Relaxed structures from a DFT study of Be on Ga's site at the intrinsic stacking fault on (111) in GaN (F-43m)

They can include metastable forms and reference structures, such as a clean host or a free molecule. Learned potentials proposed many of the starting structures, and made any amorphous part.

A guest at one site (BeGa95N96, charge -1), relaxed in r2SCAN:
192
Lattice="9.543 -5.5097 0 0 11.0193 0 0 0 20.7713" pbc="T T T"
N 4.771 -2.754 1.947
N 7.952 -2.754 1.949
N 0.006 0.003 1.928
N 3.176 0.003 1.928
N 6.362 0.001 1.947
N 1.591 2.749 1.928
N 4.773 2.756 1.949
N 7.954 2.755 1.947
N 0 5.509 1.947
N 3.182 5.509 1.947
N 6.363 5.511 1.947
N 1.591 8.263 1.949
Ga 6.362 -3.671 2.588
Ga 1.591 -0.914 2.578
Ga 4.763 -0.913 2.577
Ga 7.951 -0.918 2.588
Ga 0.004 1.835 2.578
Ga 3.178 1.835 2.578
Ga 6.363 1.838 2.588
Ga 1.591 4.582 2.577
Ga 4.774 4.592 2.588
Ga 7.962 4.597 2.577
Ga 0.001 7.345 2.588
Ga 3.181 7.345 2.588
N 6.362 -3.672 4.545
N 1.591 -0.917 4.539
N 4.77 -0.917 4.538
N 7.952 -0.918 4.545
N 0.001 1.837 4.539
N 3.181 1.837 4.539
N 6.363 1.837 4.545
N 1.591 4.589 4.538
N 4.773 4.592 4.545
N 7.955 4.593 4.538
N 0.001 7.346 4.545
N 3.181 7.346 4.545
Ga 7.954 -4.591 5.186
Ga 3.181 -1.836 5.186
Ga 6.36 -1.835 5.187
Ga 1.591 0.919 5.185
Ga 4.771 0.919 5.186
Ga 7.953 0.919 5.19
Ga 0.001 3.672 5.186
Ga 3.181 3.672 5.186
Ga 6.365 3.675 5.187
Ga 1.591 6.425 5.187
Ga 4.772 6.428 5.19
Ga 0.002 9.184 5.186
N 7.953 -4.591 7.14
N 3.181 -1.836 7.14
N 6.362 -1.836 7.141
N 1.591 0.919 7.14
N 4.772 0.919 7.14
N 7.953 0.919 7.144
N 0.001 3.673 7.14
N 3.181 3.673 7.14
N 6.363 3.674 7.141
N 1.591 6.427 7.141
N 4.772 6.428 7.144
N 0.001 9.183 7.14
Ga 4.772 -2.754 7.793
Ga 7.953 -2.754 7.792
Ga 0.001 0.001 7.792
Ga 3.181 0.001 7.792
Ga 6.362 0 7.793
Ga 1.591 2.755 7.792
Ga 4.772 2.755 7.792
Ga 7.953 2.756 7.793
Ga 0.001 5.509 7.793
Ga 3.181 5.509 7.793
Ga 6.363 5.51 7.793
Ga 1.591 8.265 7.792
N 4.773 -2.754 9.741
N 7.954 -2.755 9.74
N 0.001 0 9.74
N 3.181 0 9.74
N 6.362 0 9.741
N 1.591 2.755 9.74
N 4.771 2.755 9.74
N 7.953 2.756 9.741
N 0.001 5.51 9.741
N 3.181 5.51 9.741
N 6.363 5.509 9.741
N 1.591 8.266 9.74
Ga 7.954 -4.591 10.395
Ga 3.181 -1.836 10.395
Ga 6.365 -1.837 10.395
Ga 1.591 0.919 10.395
Ga 4.771 0.918 10.395
Ga 7.953 0.919 10.392
Ga 0.001 3.673 10.395
Ga 3.181 3.673 10.395
Ga 6.36 3.672 10.395
Ga 1.591 6.431 10.395
Ga 4.772 6.428 10.392
Ga 0.001 9.184 10.395
N 7.953 -4.593 12.339
N 3.183 -1.835 12.339
N 6.368 -1.839 12.341
N 1.591 0.919 12.338
N 4.772 0.917 12.339
N 7.953 0.919 12.336
N 0.002 3.674 12.339
N 3.18 3.674 12.339
N 6.357 3.67 12.341
N 1.591 6.434 12.341
N 4.772 6.428 12.336
N -0.001 9.184 12.339
Ga 4.774 -2.755 12.991
Ga 7.96 -2.759 13.003
Ga 0.002 0.001 13
Ga 3.18 0.001 13
Ga 6.364 -0.001 12.991
Ga 1.591 2.753 13
Ga 4.765 2.751 13.003
Ga 7.951 2.755 12.991
Ga 0.001 5.512 12.991
Ga 3.181 5.512 12.991
Ga 6.361 5.508 12.991
Ga 1.591 8.273 13.003
N 4.777 -2.756 14.935
N 7.968 -2.763 14.947
N -0.001 0 14.936
N 3.182 0 14.936
N 6.367 -0.003 14.935
N 4.757 2.746 14.947
N 1.591 2.756 14.936
N 7.948 2.753 14.935
N 0.002 5.515 14.935
N 3.18 5.515 14.935
N 6.358 5.506 14.935
N 1.591 8.282 14.947
Ga 6.371 -3.675 15.591
Ga 1.591 -0.89 15.641
Ga 4.771 -0.917 15.589
Ga 7.959 -0.924 15.591
Ga 0.025 1.823 15.641
Ga 3.157 1.823 15.641
Ga 6.354 1.834 15.591
Ga 1.591 4.59 15.589
Ga 4.766 4.586 15.591
Ga 7.954 4.593 15.589
Ga 0.002 7.355 15.591
Ga 3.18 7.355 15.591
N 6.378 -3.681 17.535
N 4.775 -0.92 17.531
N 7.968 -0.928 17.535
N 6.347 1.829 17.535
N 1.591 4.595 17.531
N 4.757 4.582 17.535
N 7.95 4.59 17.531
N 0.002 7.364 17.535
N 3.18 7.364 17.535
N 1.591 -0.805 17.571
N 0.098 1.781 17.571
N 3.084 1.781 17.571
Ga 8.011 -4.584 18.17
Ga 3.146 -1.789 18.17
Ga 6.364 -1.837 18.173
Be 1.591 0.919 18.176
Ga 4.714 0.926 18.17
Ga 7.953 0.919 18.174
Ga 0.024 3.619 18.17
Ga 3.158 3.619 18.17
Ga 6.361 3.672 18.173
Ga 1.591 6.43 18.173
Ga 4.772 6.428 18.174
Ga 0.036 9.23 18.17
N 1.591 0.919 20.005
N 7.954 -4.59 20.125
N 3.18 -1.836 20.125
N 6.362 -1.836 20.126
N 4.771 0.919 20.125
N 7.953 0.919 20.126
N 0 3.672 20.125
N 3.182 3.672 20.125
N 6.363 3.674 20.126
N 1.591 6.427 20.126
N 4.772 6.428 20.126
N 0.002 9.184 20.125
Ga 0.038 0.022 20.72
Ga 3.144 0.022 20.72
Ga 1.591 2.712 20.72
Ga 4.766 -2.75 20.76
Ga 7.955 -2.756 20.762
Ga 6.356 0.003 20.76
Ga 4.77 2.754 20.762
Ga 7.959 2.759 20.76
Ga 0.001 5.503 20.76
Ga 3.181 5.503 20.76
Ga 6.369 5.513 20.76
Ga 1.591 8.268 20.762

A guest at one site (BeGa95N96, charge -1), relaxed in r2SCAN:
192
Lattice="9.543 -5.5097 0 0 11.0193 0 0 0 20.7713" pbc="T T T"
Ga 4.773 -2.755 -0.001
Be 0 0.001 0.002
Ga 6.362 0.001 -0.001
Ga 4.77 2.755 -0.001
Ga 0 5.513 -0.001
Ga 3.181 5.511 -0.001
N 0 0.001 1.831
N 4.771 -2.753 1.952
N 7.952 -2.755 1.951
N 3.18 0.002 1.951
N 6.362 0.001 1.952
N 1.59 2.755 1.951
N 4.772 2.756 1.952
N 7.954 2.757 1.951
N 0 5.51 1.952
N 3.181 5.511 1.952
N 6.363 5.512 1.951
N 1.589 8.266 1.951
Ga 1.553 -0.896 2.546
Ga 0 1.795 2.546
Ga 7.99 4.614 2.546
Ga 6.364 -3.673 2.588
Ga 4.765 -0.914 2.586
Ga 7.953 -0.924 2.586
Ga 3.178 1.836 2.588
Ga 6.368 1.842 2.586
Ga 1.59 4.585 2.586
Ga 4.778 4.596 2.586
Ga 0 7.35 2.588
Ga 3.175 7.352 2.586
N 6.361 -3.671 4.546
N 1.585 -0.914 4.525
N 4.77 -0.916 4.545
N 7.952 -0.918 4.545
N 0 1.831 4.525
N 3.182 1.838 4.546
N 6.363 1.838 4.545
N 1.591 4.591 4.545
N 4.772 4.594 4.545
N 7.958 4.596 4.525
N 0 7.346 4.546
N 3.179 7.348 4.545
Ga 7.956 -4.592 5.176
Ga 3.172 -1.83 5.175
Ga 6.36 -1.835 5.185
Ga 1.587 0.917 5.176
Ga 4.772 0.921 5.185
Ga 7.953 0.918 5.185
Ga 0 3.664 5.175
Ga 3.182 3.674 5.185
Ga 6.37 3.679 5.175
Ga 1.59 6.428 5.185
Ga 4.771 6.43 5.185
Ga 0 9.188 5.176
N 7.953 -4.59 7.137
N 3.179 -1.834 7.136
N 6.361 -1.835 7.142
N 1.59 0.919 7.137
N 4.772 0.92 7.142
N 7.952 0.919 7.142
N 0 3.672 7.136
N 3.182 3.675 7.142
N 6.364 3.676 7.136
N 1.59 6.428 7.142
N 4.771 6.43 7.142
N 0 9.184 7.137
Ga 4.769 -2.752 7.785
Ga 7.953 -2.755 7.785
Ga 0 0.001 7.784
Ga 3.18 0.002 7.785
Ga 6.362 0.001 7.788
Ga 1.59 2.755 7.785
Ga 4.774 2.757 7.785
Ga 7.953 2.757 7.785
Ga 0 5.508 7.785
Ga 3.181 5.511 7.788
Ga 6.363 5.511 7.785
Ga 1.589 8.267 7.785
N 4.771 -2.753 9.738
N 7.953 -2.754 9.738
N 0 0.001 9.737
N 3.181 0.001 9.738
N 6.362 0.001 9.74
N 1.59 2.756 9.738
N 4.772 2.756 9.738
N 7.952 2.756 9.738
N 0 5.51 9.738
N 3.181 5.511 9.74
N 6.362 5.511 9.738
N 1.59 8.266 9.738
Ga 7.953 -4.59 10.387
Ga 3.181 -1.835 10.388
Ga 6.362 -1.836 10.386
Ga 1.59 0.919 10.387
Ga 4.771 0.92 10.386
Ga 7.953 0.92 10.386
Ga 0 3.674 10.388
Ga 3.181 3.674 10.386
Ga 6.362 3.674 10.388
Ga 1.59 6.429 10.386
Ga 4.772 6.429 10.386
Ga 0 9.184 10.387
N 7.953 -4.59 12.336
N 3.182 -1.836 12.337
N 6.362 -1.836 12.335
N 1.59 0.919 12.336
N 4.771 0.919 12.335
N 7.953 0.92 12.335
N 0 3.675 12.337
N 3.18 3.674 12.335
N 6.361 3.674 12.337
N 1.59 6.43 12.335
N 4.772 6.429 12.335
N 0 9.184 12.335
Ga 4.773 -2.755 12.988
Ga 7.953 -2.754 12.988
Ga 0 0.001 12.988
Ga 3.181 0.001 12.988
Ga 6.362 0.001 12.985
Ga 1.59 2.756 12.988
Ga 4.769 2.755 12.988
Ga 7.952 2.756 12.988
Ga 0 5.513 12.988
Ga 3.181 5.511 12.985
Ga 6.362 5.511 12.988
Ga 1.59 8.266 12.988
N 4.777 -2.757 14.936
N 7.954 -2.753 14.934
N 0 0.001 14.933
N 3.181 0 14.934
N 6.362 0.001 14.931
N 1.589 2.757 14.934
N 4.766 2.753 14.936
N 7.951 2.757 14.934
N 0 5.517 14.936
N 3.181 5.511 14.931
N 6.362 5.509 14.934
N 1.592 8.266 14.934
Ga 6.369 -3.676 15.6
Ga 1.589 -0.916 15.597
Ga 4.773 -0.919 15.589
Ga 7.953 -0.915 15.589
Ga 0 1.836 15.597
Ga 3.174 1.833 15.6
Ga 6.36 1.838 15.589
Ga 1.59 4.594 15.589
Ga 4.77 4.591 15.589
Ga 7.954 4.594 15.597
Ga 3.183 7.347 15.589
Ga 0 7.356 15.6
N 6.377 -3.681 17.544
N 1.591 -0.918 17.533
N 4.776 -0.921 17.532
N 7.953 -0.912 17.532
N 0 1.839 17.533
N 3.166 1.829 17.544
N 6.357 1.836 17.532
N 1.589 4.598 17.532
N 4.767 4.589 17.532
N 7.951 4.592 17.533
N 3.186 7.346 17.532
N 0 7.365 17.544
Ga 7.977 -4.604 18.238
Ga 3.18 -1.835 18.186
Ga 6.368 -1.841 18.189
Ga 1.566 0.905 18.238
Ga 4.763 0.917 18.189
Ga 7.954 0.928 18.189
Ga 0 3.673 18.186
Ga 3.175 3.669 18.189
Ga 6.363 3.675 18.186
Ga 1.589 6.437 18.189
Ga 4.78 6.426 18.189
Ga 0 9.212 18.238
N 3.184 -1.837 20.128
N 6.376 -1.845 20.133
N 4.756 0.912 20.133
N 7.954 0.937 20.133
N 0 3.678 20.128
N 3.166 3.665 20.133
N 6.359 3.673 20.128
N 1.589 6.447 20.133
N 4.787 6.421 20.133
N 8.05 -4.646 20.168
N 1.493 0.863 20.168
N 0 9.297 20.168
Ga 7.975 -2.808 20.767
Ga 3.123 0.008 20.767
Ga 1.567 2.702 20.767
Ga 7.988 2.803 20.767
Ga 6.42 5.518 20.767
Ga 1.555 8.313 20.767
